Relaxed structures from a DFT study of antisite disorder in IrAl (Pm-3m); long-range order parameter 0.75, where 1 is ordered and 0 random

They can include metastable forms, forms that only their symmetry keeps from distorting, and reference structures, such as a clean host or a free molecule. Many lattices were held, and may come from another functional. Learned potentials proposed many of the starting structures, and made any amorphous part.

A periodic cell (106 Al and 106 Ir atoms), relaxed in PBEsol with the lattice free:
212
Lattice="0.0254 -11.7004 5.9021 3.1231 -5.8343 -11.7599 16.0579 2.9367 3.0373" pbc="T T T"
Al 11.267 -4.403 -10.121
Ir 4.995 -7.218 -9.923
Ir 2.98 -8.825 -8.964
Ir 2.876 -5.935 -8.91
Ir 12.917 -5.898 -8.826
Ir 9.697 -5.8 -8.677
Ir 6.78 -5.655 -8.707
Ir 18.946 -3.003 -8.706
Al 6.517 -8.652 -8.585
Ir 4.782 -13.083 -7.496
Al 4.586 -7.305 -7.412
Al 4.629 -4.58 -7.395
Al 11.213 -7.357 -7.313
Al 14.291 -7.41 -7.266
Al 11.321 -4.371 -7.255
Al 17.382 -4.379 -7.276
Al 4.589 -10.445 -7.243
Al 14.327 -4.378 -7.24
Al 8.164 -10.164 -7.003
Al 8.144 -7.136 -7.035
Al 8.165 -4.311 -7.017
Ir 6.239 -8.777 -6.051
Ir 3.105 -2.894 -5.966
Ir 3.016 -14.658 -5.917
Ir 2.825 -11.741 -5.936
Ir 3.076 -8.822 -5.931
Ir 2.923 -5.881 -5.95
Ir 6.162 -5.862 -5.868
Ir 6.137 -2.979 -5.923
Ir 6.085 -14.665 -5.769
Ir 6.5 -11.698 -5.786
Ir 12.824 -11.7 -5.81
Ir 12.771 -8.808 -5.807
Ir 15.927 -8.77 -5.827
Ir 12.839 -5.882 -5.816
Ir 15.872 -5.917 -5.846
Ir 12.877 -2.872 -5.799
Ir 9.811 -11.667 -5.661
Ir 9.734 -8.721 -5.707
Ir 9.885 -5.804 -5.693
Ir 15.921 -3.056 -5.684
Ir 9.893 -2.888 -5.68
Al 4.671 -13.016 -4.597
Al 4.668 -16.387 -4.506
Al 17.584 -10.273 -4.457
Al 4.759 -10.219 -4.451
Al 4.646 -7.333 -4.484
Al 4.522 -4.426 -4.469
Al 17.706 -1.331 -4.515
Al 14.43 -13.17 -4.381
Al 14.352 -10.242 -4.433
Al 17.555 -7.29 -4.437
Al 17.572 -4.541 -4.398
Al 1.619 -4.261 -4.419
Al 7.976 -10.152 -4.331
Al 14.358 -7.341 -4.343
Al 7.99 -7.103 -4.314
Ir 7.96 -4.358 -4.343
Al 14.35 -4.444 -4.313
Al 11.396 -4.342 -4.274
Ir 7.891 -1.708 -4.271
Al 14.41 -1.519 -4.325
Al 8.234 -15.964 -4.243
Al 11.27 -7.352 -4.232
Al 11.287 -1.338 -4.233
Ir 7.863 -13.467 -4.122
Al 11.36 -13.019 -4.14
Al 11.208 -10.262 -4.076
Ir 3.49 -14.651 -3.017
Ir 3.204 -11.697 -3
Ir 16.011 -11.545 -3.001
Ir 3.17 -8.78 -2.981
Ir 6.265 -8.687 -2.97
Ir 3.026 -5.868 -2.992
Ir 6.014 -5.824 -2.973
Ir 5.968 -3.007 -3.005
Al 16.195 -2.909 -2.969
Ir 3.056 -2.767 -2.973
Ir 15.909 -14.762 -2.902
Al 6.207 -14.75 -2.922
Ir 6.306 -11.61 -2.923
Al 16.127 -8.823 -2.869
Ir 15.999 -5.923 -2.862
Ir 9.764 -2.988 -2.893
Ir 12.912 -14.61 -2.825
Ir 9.335 -11.654 -2.779
Ir 13.076 -11.678 -2.804
Ir 12.931 -8.789 -2.837
Ir 9.486 -8.726 -2.819
Ir 12.87 -5.863 -2.827
Ir 9.829 -5.794 -2.761
Ir 12.966 -2.892 -2.817
Ir 9.883 -14.523 -2.694
Al 7.802 -4.387 -1.759
Al 7.863 -7.245 -1.576
Al 1.501 -4.334 -1.584
Al 7.912 -1.642 -1.582
Al 4.772 -13.056 -1.452
Al 1.514 -10.232 -1.518
Al 4.812 -10.137 -1.465
Al 1.403 -7.315 -1.546
Al 14.638 -1.42 -1.484
Al 1.55 -1.212 -1.487
Al 14.588 -13.198 -1.408
Al 7.857 -10.166 -1.397
Al 14.455 -10.15 -1.426
Al 11.277 -7.426 -1.393
Al 14.43 -7.303 -1.358
Al 17.638 -4.472 -1.374
Al 14.46 -4.413 -1.401
Al 7.945 -13.253 -1.328
Al 11.294 -12.938 -1.281
Ir 11.195 -10.374 -1.339
Al 17.699 -10.36 -1.273
Al 4.731 -7.301 -1.34
Al 17.659 -7.279 -1.324
Al 11.379 -4.23 -1.312
Al 4.825 -1.61 -1.325
Ir 11.148 -1.416 -1.292
Al 4.671 -4.451 -1.248
Ir 17.303 -12.877 -1.125
Ir 3.189 -11.596 -0.111
Ir 2.89 -8.723 -0.147
Ir 2.837 -5.86 -0.119
Al 9.475 -5.743 -0.081
Ir 2.941 -2.88 -0.132
Ir 16.093 -2.902 -0.053
Al 12.914 -0.131 -0.072
Ir 3.392 0.023 -0.061
Ir 9.261 -0.045 -0.094
Ir 9.531 -8.67 0.005
Ir 16.013 -5.864 0.046
Ir 9.367 -3.113 -0.014
Ir 13.161 -2.788 0.028
Ir 6.477 -0.015 -0.008
Ir 16.064 0.089 0.036
Ir 9.354 -11.701 0.105
Ir 13.199 -11.646 0.084
Ir 12.958 -8.77 0.072
Ir 16.102 -8.847 0.057
Ir 6.664 -5.799 0.094
Ir 12.864 -5.834 0.068
Ir 6.424 -2.993 0.082
Ir 6.309 -11.641 0.163
Al 15.881 -11.544 0.236
Ir 6.596 -8.652 0.209
Al 0.273 -2.679 0.263
Al 4.598 -9.939 1.222
Al 11.004 -1.629 1.248
Ir 4.63 -7.109 1.273
Al 11.106 1.478 1.326
Al 4.645 -13.148 1.389
Al 11.235 -10.315 1.385
Al 4.859 -1.449 1.425
Al 1.641 -12.939 1.515
Al 8.108 -10.126 1.538
Al 11.302 -7.343 1.451
Al 14.471 -4.353 1.539
Al 11.313 -4.34 1.457
Al 14.434 1.441 1.511
Al 17.748 -10.128 1.582
Al 14.452 -7.301 1.561
Al 1.698 -4.474 1.622
Ir 4.337 -4.436 1.635
Al 7.966 -1.518 1.571
Al 14.632 -1.406 1.554
Al 14.434 -10.068 1.686
Al 1.641 -7.51 1.672
Al 8.173 -7.253 1.658
Al 7.919 -4.373 1.727
Ir 1.855 -10.264 1.841
Al 6.387 -11.734 2.831
Al 6.162 -8.458 2.78
Ir 16.151 -11.694 2.882
Ir 9.847 -5.867 2.945
Ir 12.842 -2.791 2.922
Al 12.626 -0.095 2.861
Ir 9.485 -11.666 3.006
Ir 9.895 -8.786 2.982
Ir 12.808 -8.808 3.033
Ir 12.852 -5.827 2.952
Ir 15.953 -5.833 3.001
Ir 9.656 -2.982 2.965
Ir 16.008 -2.828 3.019
Ir 13.084 -11.717 3.07
Ir 16.107 -8.704 3.058
Ir 6.191 -5.724 3.065
Ir 6.243 -2.857 3.054
Al 3.501 -11.436 3.2
Ir 3.749 -8.765 3.286
Al 3.573 -6.107 3.301
Ir 7.893 -7.452 4.165
Al 14.547 -10.166 4.44
Al 1.479 -10.083 4.354
Al 8.023 -10.04 4.392
Al 14.381 -7.304 4.427
Al 11.271 -4.383 4.426
Al 14.375 -4.357 4.393
Al 11.276 -7.325 4.494
Al 8.078 -4.502 4.465
Al 14.372 -1.485 4.458
Ir 11.292 -10.49 4.632
Al 5.07 -10.033 4.854
Al 5.079 -7.408 5.007
Ir 12.916 -8.772 5.924
Ir 9.651 -8.733 5.905
Ir 15.834 -5.866 5.897
Ir 12.809 -5.825 5.883
Ir 15.915 -2.934 5.878
Ir 15.9 -8.722 5.985
Ir 6.798 -8.698 6.225
Al 14.378 -7.348 7.489

A periodic cell (106 Al and 106 Ir atoms), relaxed in PBEsol with the lattice free:
212
Lattice="-3.1519 11.8409 5.9389 3.0869 -5.9518 11.9083 15.622 2.9541 -0.0578" pbc="T T T"
Ir 10.922 1.545 1.421
Al 14.159 4.495 1.387
Al 1.608 1.542 1.467
Al 4.584 1.51 1.55
Al 7.549 1.51 1.526
Al 10.913 4.191 1.465
Al 7.662 4.548 1.486
Ir 12.77 2.959 2.85
Ir 9.12 0.11 2.909
Ir 0.037 3.006 2.939
Ir 9.111 2.955 2.907
Ir 15.741 2.995 2.92
Ir 9.415 5.873 2.941
Ir 12.477 5.892 2.883
Ir 3.043 3.039 2.977
Ir 6.106 3.055 3.02
Ir -0.013 5.913 3.006
Ir 6.203 6.123 3.029
Ir 3.07 0.012 3.06
Ir 6.079 0.02 3.075
Ir 3.062 5.959 3.193
Al 10.984 1.559 4.146
Al 14.019 7.341 4.265
Al 14.196 1.508 4.405
Al 10.98 4.38 4.359
Al 1.534 4.453 4.444
Al 14.134 4.478 4.362
Al -1.564 7.446 4.354
Al 4.659 -1.585 4.532
Al 1.496 -1.54 4.472
Al 1.539 1.548 4.471
Al 7.741 1.528 4.502
Al 4.533 1.611 4.457
Al 4.601 4.489 4.507
Al 7.799 4.464 4.451
Al 7.929 7.332 4.476
Al 1.512 7.428 4.501
Al 10.945 7.445 4.484
Al 10.971 10.295 4.472
Al 7.874 10.496 4.482
Al 4.518 7.399 4.626
Al 4.409 10.343 4.667
Ir 12.676 0.024 5.675
Ir 9.673 0.141 5.838
Ir 12.621 3.015 5.83
Ir 12.569 5.938 5.85
Ir 6.142 8.949 5.834
Ir 15.606 -0.132 5.871
Ir 5.763 0.08 5.938
Ir 15.704 2.948 5.894
Ir 6.171 3.029 5.894
Ir 9.484 3.01 5.946
Ir -0.012 3.081 5.928
Al -0.12 5.938 5.92
Ir 9.441 5.947 5.885
Ir 6.148 5.951 5.889
Ir 12.778 8.872 5.875
Ir 12.639 11.802 5.888
Ir 5.899 11.916 5.879
Ir 0.013 8.818 6
Ir 9.211 8.921 5.954
Ir -0.018 11.822 5.954
Ir 2.919 11.847 6.047
Ir 9.634 11.858 5.952
Al 3.033 -0.089 6.053
Ir 3.011 3.036 6.061
Ir 3.019 5.96 6.078
Ir 3.014 8.871 6.123
Al 7.697 1.367 7.19
Al 7.802 4.471 7.239
Al 11.183 -1.533 7.283
Ir 7.732 -1.109 7.279
Al 11.419 1.413 7.254
Al 14.093 4.444 7.315
Al 7.569 7.399 7.252
Al 7.677 10.715 7.299
Al 4.645 -1.594 7.431
Al 1.45 1.527 7.385
Al 4.59 1.613 7.449
Al 11.012 4.608 7.443
Al 14.045 7.304 7.439
Al 11.052 10.229 7.401
Al 11.136 13.331 7.361
Ir 14.155 1.343 7.525
Al 1.47 4.529 7.452
Al 4.667 4.475 7.477
Al 4.653 7.409 7.534
Al -1.522 7.467 7.512
Ir 10.97 7.551 7.479
Al -1.542 10.371 7.451
Al 1.486 10.365 7.534
Al 4.555 10.376 7.519
Al 16.882 1.263 7.638
Al 1.571 7.432 7.591
Al 9.572 2.712 8.477
Ir 9.737 0.183 8.603
Al 9.145 8.789 8.603
Ir 6.423 2.922 8.748
Ir 9.119 6.172 8.728
Ir 6.204 -2.947 8.826
Ir 12.666 3.023 8.841
Ir 6.25 5.845 8.842
Ir 9.577 11.95 8.761
Ir 3.239 -3.006 8.931
Ir 5.901 -0.007 8.91
Ir 2.975 0.144 8.882
Ir 0.059 3.021 8.944
Ir 15.614 3.14 8.859
Ir 12.63 5.872 8.917
Ir 0.021 5.958 8.945
Ir 12.791 8.86 8.876
Ir 6.292 8.971 8.858
Ir 12.547 11.787 8.883
Ir 15.319 -0.539 9.004
Ir 12.538 -0.235 8.967
Al 2.902 2.998 8.984
Ir 3.013 5.858 9.016
Ir -0.013 8.889 8.996
Ir 3.167 8.87 9.168
Al 7.943 1.232 9.926
Ir 8.039 -1.407 10.048
Al 8.066 4.275 9.996
Al 11.002 7.36 10.148
Ir 10.648 9.943 10.069
Ir 16.992 1.261 10.199
Ir 10.56 4.158 10.171
Al 7.885 10.505 10.228
Al 14.105 1.426 10.29
Al 11.096 1.468 10.332
Al 4.764 -4.492 10.36
Al 4.563 -1.45 10.409
Al 10.692 -1.447 10.399
Al 17.279 -1.394 10.42
Ir 4.596 4.108 10.398
Al 14.041 4.423 10.427
Al 4.81 7.177 10.423
Al 14.041 7.336 10.44
Al 7.635 7.433 10.393
Al 14.045 10.321 10.442
Al 1.406 1.412 10.513
Al 4.566 1.553 10.45
Al 1.359 4.461 10.507
Al 1.491 7.405 10.535
Al 4.678 10.55 10.508
Al 13.819 -1.739 10.607
Al 6.494 -0.007 11.523
Ir 6.667 2.715 11.591
Ir 6.671 5.46 11.574
Al 9.374 5.769 11.713
Ir 15.868 -3.05 11.822
Ir 12.496 2.937 11.847
Ir 6.379 9.174 11.822
Ir 6.25 -3.022 11.869
Ir 12.082 -3.009 11.932
Ir 3.233 -2.925 11.899
Ir 2.852 -0.06 11.876
Ir 12.411 -0.087 11.896
Ir 15.444 -0.134 11.893
Al 9.361 2.888 11.918
Ir 15.514 2.878 11.878
Ir 2.858 5.782 11.929
Ir 12.433 5.814 11.862
Ir 15.523 5.856 11.911
Ir 12.469 8.782 11.883
Ir 9.111 -2.899 12.005
Ir 2.826 2.927 11.969
Ir -0.126 5.886 11.983
Ir 9.428 8.477 11.951
Ir -0.15 8.925 11.954
Ir 9.198 0.2 12.06
Al 3.519 8.75 12.119
Ir 4.978 6.973 12.925
Ir 4.977 -1.039 13.033
Ir 4.889 4.269 13.053
Al 10.791 10.245 13.142
Al 7.534 7.281 13.17
Al 13.974 1.409 13.344
Al 17.112 1.376 13.271
Al 4.645 1.508 13.279
Al 13.983 7.322 13.338
Al 1.465 1.386 13.436
Al 11.044 1.447 13.408
Al 13.95 4.386 13.368
Al 10.92 7.17 13.425
Al 1.493 7.338 13.396
Al 14.002 10.31 13.392
Al 7.663 -1.413 13.476
Al 7.542 1.418 13.548
Al 7.671 4.342 13.507
Al 1.453 4.402 13.475
Ir 10.331 4.483 13.711
Al 5.761 8.866 14.318
Ir 15.551 2.903 14.82
Ir 3.148 5.851 14.783
Ir 15.582 5.863 14.831
Ir 3.098 2.922 14.878
Ir 12.489 2.933 14.866
Ir -0.058 5.866 14.905
Ir 12.539 5.932 14.89
Ir 9.227 8.601 14.894
Ir 6.14 2.932 15.031
Ir 6.193 5.859 15.03
Al 12.399 8.762 15.013
Al 9.288 2.819 15.11
Al 9.064 6.07 15.129
Al 1.59 4.422 16.344
Al 4.555 7.406 16.33
Al 4.554 4.417 16.386
Al 14.176 7.311 16.358
Al 7.383 7.55 16.411
Al 10.852 7.341 16.721
Ir 0.085 5.916 17.832

A periodic cell (106 Al and 106 Ir atoms), relaxed in PBEsol with the lattice free:
212
Lattice="0.0052 -5.8439 12.8681 -8.7596 8.7923 6.4457 -11.682 -8.7872 -3.2387" pbc="T T T"
Ir -11.57 -8.728 -3.081
Al -13.12 -7.26 -1.773
Al -9.809 -7.479 -1.579
Al -6.275 -2.905 -0.281
Ir -11.713 -8.725 -0.246
Ir -14.633 -5.893 -0.22
Al -11.639 -5.944 -0.003
Ir -8.722 -2.95 -0.016
Ir -11.682 -2.998 0.103
Ir -8.939 -5.915 0.266
Al -4.475 -1.479 1.435
Ir -13.141 -7.311 1.531
Al -1.406 -1.466 1.481
Al -16.007 -4.525 1.563
Al -4.452 -4.35 1.596
Al -13.102 -1.477 1.574
Al -10.275 -1.392 1.587
Al -7.395 -1.384 1.619
Al -13.189 -4.459 1.664
Al -7.386 -4.38 1.699
Al -10.236 -4.322 1.717
Al -10.473 -7.394 1.771
Ir -2.894 0.038 2.926
Ir -2.925 -2.804 2.982
Ir -17.446 -0.026 2.971
Ir -14.616 0.008 2.951
Ir -5.779 0.055 3.025
Ir -5.926 -2.848 3.134
Ir -5.86 2.926 3.055
Al -8.889 -8.891 3.24
Ir -5.867 -5.855 3.233
Ir -17.432 -2.938 3.161
Ir -14.581 -2.918 3.196
Ir -8.822 -5.855 3.325
Ir -11.623 -2.877 3.281
Ir -11.703 0.04 3.255
Ir -14.572 -5.851 3.391
Ir -11.724 -5.818 3.396
Al -8.753 -2.742 3.421
Ir -8.768 -0.074 3.396
Ir -11.745 -8.767 3.516
Ir -8.808 2.917 3.483
Al -4.322 -4.271 4.628
Al -7.255 -4.446 4.76
Al -18.828 -1.435 4.784
Al -16.055 -1.262 4.827
Al -13.269 -1.33 4.81
Ir -1.462 -1.28 4.845
Ir -4.227 -1.233 4.82
Ir -16.04 1.429 4.819
Ir -4.266 1.393 4.837
Al -13.378 1.57 4.834
Ir -13.524 4.476 4.84
Al -10.348 -10.297 4.909
Al -10.241 -7.263 4.948
Al -7.285 -7.322 4.857
Al -10.269 -4.367 4.888
Al -16.058 -4.287 4.889
Al -13.19 -4.302 4.882
Al -10.38 -1.336 4.915
Al -6.961 -1.187 4.858
Al -10.268 1.446 4.943
Al -7.105 1.496 4.877
Al -7.194 4.357 4.872
Al -13.249 -10.347 4.97
Al -13.18 -7.259 5
Al -10.274 4.353 4.983
Ir -5.788 -5.824 6.228
Ir -5.81 -2.934 6.211
Ir -2.892 -2.944 6.315
Al -8.602 -2.826 6.299
Ir -8.717 -8.779 6.359
Ir -11.736 -2.851 6.417
Ir -11.759 -11.576 6.548
Ir -11.718 -8.725 6.465
Ir -11.709 -5.785 6.486
Ir -8.745 -5.757 6.537
Ir -17.535 -2.87 6.481
Ir -14.644 -2.879 6.478
Ir -8.701 -0.088 6.479
Ir -11.754 0.034 6.504
Ir -11.74 2.924 6.528
Ir -8.704 2.901 6.463
Ir -11.695 5.799 6.499
Ir -8.652 5.815 6.469
Ir -14.721 -8.756 6.563
Ir -14.627 -5.79 6.587
Ir -5.752 2.944 6.562
Ir -14.678 0.032 6.672
Ir -14.691 2.902 6.73
Ir -17.587 0.012 6.836
Ir -5.701 0.008 6.798
Ir -2.926 -0.01 6.791
Al -10.155 -10.185 7.928
Al -10.211 -7.369 7.929
Al -7.288 -7.303 7.928
Al -6.986 -4.287 7.924
Al -10.3 -4.229 7.874
Al -10.225 -1.426 8.024
Al -10.203 1.487 7.995
Al -7.294 1.548 8.021
Al -10.191 4.379 7.995
Al -13.15 -7.29 8.065
Ir -4.338 -4.55 8.057
Al -16.125 -4.353 8.122
Al -1.81 -4.441 8.148
Al -13.163 -4.34 8.068
Al -4.323 -1.827 8.068
Al -7.177 -1.559 8.082
Al -19.301 -1.494 8.062
Al -16.066 -1.536 8.091
Al -13.177 -1.457 8.067
Al -13.166 1.48 8.111
Al -7.211 4.426 8.066
Al -13.115 -10.218 8.158
Al -16.085 -7.289 8.192
Al -16.125 1.501 8.191
Al -4.296 1.635 8.173
Ir -8.785 -11.857 9.327
Al -8.872 -5.649 9.371
Ir -8.761 5.938 9.448
Al -11.273 -11.963 9.496
Ir -8.662 -8.961 9.546
Ir -11.613 -8.674 9.52
Ir -8.705 -3.045 9.504
Ir -8.643 0.002 9.527
Al -5.719 0.024 9.531
Ir -11.666 2.969 9.549
Al -5.897 -8.82 9.607
Ir -17.695 -5.846 9.646
Ir -11.496 -5.81 9.55
Ir -11.665 -2.914 9.573
Ir -11.676 0.011 9.551
Ir -8.726 2.972 9.613
Ir -14.572 -8.772 9.671
Ir -14.567 -5.834 9.663
Al -5.534 -5.812 9.719
Ir -14.611 -2.915 9.69
Ir -17.609 -2.837 9.706
Ir -14.677 -0.008 9.709
Ir -5.841 2.924 9.785
Ir -5.782 -2.991 9.916
Ir -2.831 -5.888 9.991
Ir -2.975 -2.925 9.951
Ir -7.392 -6.946 10.745
Ir -12.635 -10.622 11.033
Al -10.189 1.466 11.04
Al -10.215 4.632 11.035
Al -10.176 -1.504 11.052
Al -7.303 -1.453 11.13
Al -7.379 -10.695 11.16
Al -10.123 -10.229 11.222
Al -16.016 -7.368 11.201
Al -13.018 -7.401 11.237
Al -10.092 -7.349 11.234
Al -16.051 -4.388 11.199
Al -13.067 -4.414 11.193
Al -13.132 -1.431 11.199
Al -13.134 1.467 11.173
Al -7.301 1.47 11.241
Al -7.347 4.512 11.226
Al -10.233 -4.377 11.282
Al -7.376 -4.444 11.25
Al -1.42 -4.407 11.345
Al -16.007 -1.463 11.327
Ir -4.668 -7.459 11.373
Al -19.005 -4.366 11.366
Al -4.404 -1.407 11.373
Al -4.337 -4.393 11.48
Ir -11.58 3 12.477
Ir -17.409 -5.932 12.627
Ir -11.579 -0.007 12.562
Ir -8.798 -0.049 12.552
Ir -14.502 -5.894 12.714
Ir -11.629 -2.873 12.679
Ir -8.722 -2.881 12.705
Ir -14.528 -8.847 12.809
Ir -11.633 -5.844 12.801
Ir -17.536 -2.93 12.778
Ir -14.53 -2.927 12.758
Al -8.916 3.04 12.842
Ir -2.9 -5.852 12.896
Ir -3.03 -2.852 12.911
Ir -5.895 -0.08 12.936
Ir -8.798 -5.787 12.971
Ir -5.994 -5.713 12.972
Al -6.035 -2.847 12.958
Ir -14.49 0.056 13.015
Ir -8.88 5.658 13.087
Ir -19.231 -4.753 14.076
Al -16.048 -4.454 14.234
Al -15.988 -7.396 14.326
Al -16.048 -1.527 14.317
Al -12.68 1.571 14.309
Al -13.021 -4.378 14.376
Al -4.391 -4.363 14.39
Al -12.853 -1.44 14.445
Al -7.397 1.321 14.443
Ir -10.036 1.452 14.369
Al -10.255 -4.191 14.525
Ir -10.182 -1.354 14.491
Al -4.35 -1.373 14.524
Al -7.518 -4.333 14.623
Al -7.592 -1.415 14.616
Ir -14.561 -2.961 15.719
Ir -5.856 -0.024 16.054
Al -9.043 2.669 16.127
Ir -11.669 -2.905 16.302
Ir -11.657 -0.004 16.309
Ir -8.823 0.034 16.389
Al -7.246 1.464 17.725
Al -10.248 1.392 17.984
